Relaxed surfaces of Al3BiSb4In2 (R3m)

Miller indices refer to the conventional cell with roughly a = 4.4 Å, c = 54.3 Å. A slab's termination, or an adsorbate's site, needn't be the most stable one. Unless it was free, the lattice is the bulk crystal's, which may come from another functional.

A (11-20) slab (15 Al, 5 Bi, 10 In and 20 Sb atoms), relaxed in r2SCAN+rVV10:
50
Lattice="7.7577 0 0 2.5859 18.3262 0 0 0 23.4178" pbc="T T F"
Sb 5.289 6.341 6.781
Sb 2.694 10.245 6.774
Bi 7.848 2.79 6.926
Sb 7.781 14.095 7.12
Sb 5.205 17.55 7.146
In 2.886 7.549 7.575
Al 5.47 3.874 7.727
In 8.046 11.352 7.673
Al 0.29 0.253 7.902
Al 5.442 15.045 7.929
In 6.316 7.197 9.296
In 3.701 11.032 9.32
Al 1.156 3.588 9.354
Sb 1.204 6.26 9.399
Sb 6.324 10.028 9.411
Bi 3.765 2.701 9.483
Sb 3.71 13.87 9.539
Al 8.904 14.743 9.469
Al 6.354 18.27 9.463
Sb 8.922 17.425 9.557
Bi 7.704 2.753 11.709
Al 5.085 3.636 11.709
Sb 5.113 6.3 11.709
In 2.467 7.258 11.709
Sb 2.49 10.084 11.709
In 7.604 11.045 11.709
Sb 7.641 13.898 11.709
Al 5.06 14.736 11.709
Sb 5.089 17.44 11.709
Al 10.273 18.314 11.709
Bi 3.765 2.701 13.935
Sb 3.71 13.87 13.878
Al 8.904 14.743 13.949
Sb 8.922 17.425 13.861
Sb 1.204 6.26 14.018
Sb 6.324 10.028 14.006
Al 6.354 18.27 13.955
Al 1.156 3.588 14.064
In 6.316 7.197 14.122
In 3.701 11.032 14.098
Al 0.29 0.253 15.516
Al 5.442 15.045 15.489
Al 5.47 3.874 15.691
In 8.046 11.352 15.744
In 2.886 7.549 15.842
Sb 7.781 14.095 16.298
Sb 5.205 17.55 16.271
Bi 7.848 2.79 16.492
Sb 5.289 6.341 16.637
Sb 2.694 10.245 16.644

A (0 1 -1 20) slab (15 Al, 5 Bi, 10 In and 20 Sb atoms), relaxed in r2SCAN+rVV10 with the first 10 atoms held:
50
Lattice="4.4789 0 0 0 31.6945 0 0 0 23.719" pbc="T T F"
Sb 0 7.923 11.716
Bi 0 1.64 11.795
Al 2.239 3.223 11.792
In 2.239 9.571 11.806
Al 2.239 28.583 11.799
Sb 0 14.36 11.853
In 2.239 16.007 11.941
Al 2.239 22.335 11.927
Sb 0 27.048 11.868
Sb 0 20.805 12.003
Sb 0 14.214 6.872
Bi 0 7.807 7.044
Sb 0 20.576 6.978
Sb 0 1.39 7.252
Sb 0 26.787 7.342
In 2.239 15.605 7.767
Al 2.239 9.126 7.893
In 2.239 21.969 7.853
Al 2.239 2.644 7.996
Al 2.239 28.045 8.072
In 0 12.907 9.393
Al 0 0.006 9.546
Al 0 6.466 9.456
Sb 2.239 11.207 9.499
In 0 19.343 9.546
Bi 2.239 4.861 9.562
Sb 2.239 30.181 9.628
Sb 2.239 17.65 9.652
Al 0 25.479 9.685
Sb 2.239 23.968 9.803
Sb 2.239 4.714 13.981
Sb 2.239 24.026 14.038
Bi 2.239 30.203 14.01
Al 0 0.109 14.13
In 0 6.404 14.125
Sb 2.239 11.155 14.146
Al 0 25.55 14.121
Sb 2.239 17.778 14.187
Al 0 19.287 14.229
In 0 12.847 14.25
Al 2.239 21.968 15.686
Al 2.239 28.114 15.748
In 2.239 2.602 15.796
Al 2.239 15.682 15.78
In 2.239 9.004 15.914
Sb 0 20.743 16.479
Sb 0 1.165 16.598
Sb 0 14.462 16.581
Bi 0 26.8 16.595
Sb 0 7.568 16.717

A (11-23) slab (15 Al, 5 Bi, 10 In and 20 Sb atoms), relaxed in r2SCAN+rVV10 with the first 18 atoms held:
50
Lattice="7.7577 0 0 -1.293 18.4626 0 0 0 25.232" pbc="T T F"
Sb 5.172 5.733 10.744
In 2.586 6.752 10.868
Sb 2.586 9.538 11.209
In 0 10.555 11.333
Sb 0 13.359 11.676
Al 5.172 14.176 11.776
Sb 5.172 16.833 12.1
Al 2.586 17.658 12.201
Bi 3.879 1.919 12.534
Al 1.293 2.826 12.645
Sb 1.293 5.461 12.967
In 6.465 6.48 13.091
Sb 6.465 9.267 13.432
In 3.879 10.283 13.556
Sb 3.879 13.087 13.899
Al 1.293 13.904 13.999
Sb 1.293 16.561 14.323
Al 6.465 17.387 14.424
Sb -0.18 13.376 7.418
Sb 5.309 17.462 7.603
Bi 4.068 2.586 7.841
Al 5.605 14.881 8.122
Sb 1.572 6.193 8.27
Al 2.994 18.406 8.496
Sb 6.906 10.286 8.585
Al 1.736 3.63 8.808
In 6.902 7.399 9.155
In 4.389 10.938 9.533
Sb 3.719 13.659 9.55
Al 1.095 14.378 9.467
Sb 1.242 17.037 9.948
Al 6.45 17.936 9.968
Bi -0.032 2.21 10.327
Al 5.108 3.097 10.345
Bi -0.029 1.673 14.765
Al 5.098 2.514 14.96
Sb 5.176 5.199 15.263
In 2.488 6.047 15.433
Sb 2.325 8.936 15.545
Al 5.603 14.068 15.65
In -0.237 10.279 15.871
Al 3.006 17.538 16.064
Sb 0.174 13.02 16.319
Al 1.705 2.565 16.648
Sb 5.341 16.461 16.689
In 6.95 6.114 17.198
Bi 4.099 1.474 17.332
In 4.39 8.906 17.279
Sb 1.595 4.914 17.898
Sb 6.847 8.755 18.317

A (10-11) slab (18 Al, 6 Bi, 12 In and 24 Sb atoms), relaxed in r2SCAN+rVV10 with the first 20 atoms held:
60
Lattice="8.9578 0 0 -2.2395 18.3718 0 0 0 25.4747" pbc="T T F"
Bi 2.239 3.02 11.099
Bi 6.718 3.02 11.099
Al 2.239 0.284 11.292
Al 6.718 0.284 11.292
Sb 0 10.496 11.868
Sb 4.479 10.496 11.868
In 0 7.695 12.066
In 4.479 7.695 12.066
Sb 2.239 17.917 12.641
Sb 6.718 17.917 12.641
Al 2.239 15.247 12.829
Al 6.718 15.247 12.829
Sb 2.239 6.762 13.428
Sb 6.718 6.762 13.428
Al 2.239 4.114 13.614
Al 6.718 4.114 13.614
Sb 0 14.517 14.177
Sb 4.479 14.517 14.177
In 0 11.699 14.375
In 4.479 11.699 14.375
Bi 5.178 2.921 6.96
Bi 8.28 2.944 6.99
Sb 3.028 10.314 7.617
Sb 5.925 10.311 7.621
Al 4.613 0.535 8.009
Al 8.835 0.549 8.031
In 2.36 7.776 8.549
In 6.588 7.769 8.544
Sb 0.006 17.8 8.658
Sb 4.485 17.514 8.776
Sb -0.003 6.536 9.395
Sb 4.472 6.283 9.527
Al 0.003 15.273 9.489
Al 4.522 3.601 9.627
Al -0.049 3.769 9.63
Al 4.483 15.06 9.64
In 2.269 11.076 10.287
In 6.689 11.076 10.289
Sb 2.178 14.033 10.336
Sb 6.786 14.032 10.337
Bi -0.023 3.213 14.893
Bi 4.503 3.214 14.897
Al 0.034 0.427 15.235
Al 4.462 0.43 15.241
Sb 6.743 10.63 15.701
Sb 2.214 10.766 15.762
In 6.713 7.757 16.111
In 2.25 7.97 16.137
Sb 6.729 0.006 16.554
Sb 0.007 18.322 16.599
Al 0.942 5.044 16.678
Al 3.538 5.04 16.686
Al 0.014 15.651 16.661
Al 4.493 15.722 16.724
In 5.97 12.542 17.62
Sb -0.005 7.228 17.705
Sb 4.488 7.222 17.719
In 3.137 12.607 17.726
Sb 6.771 15.111 18.094
Sb 2.216 15.152 18.111
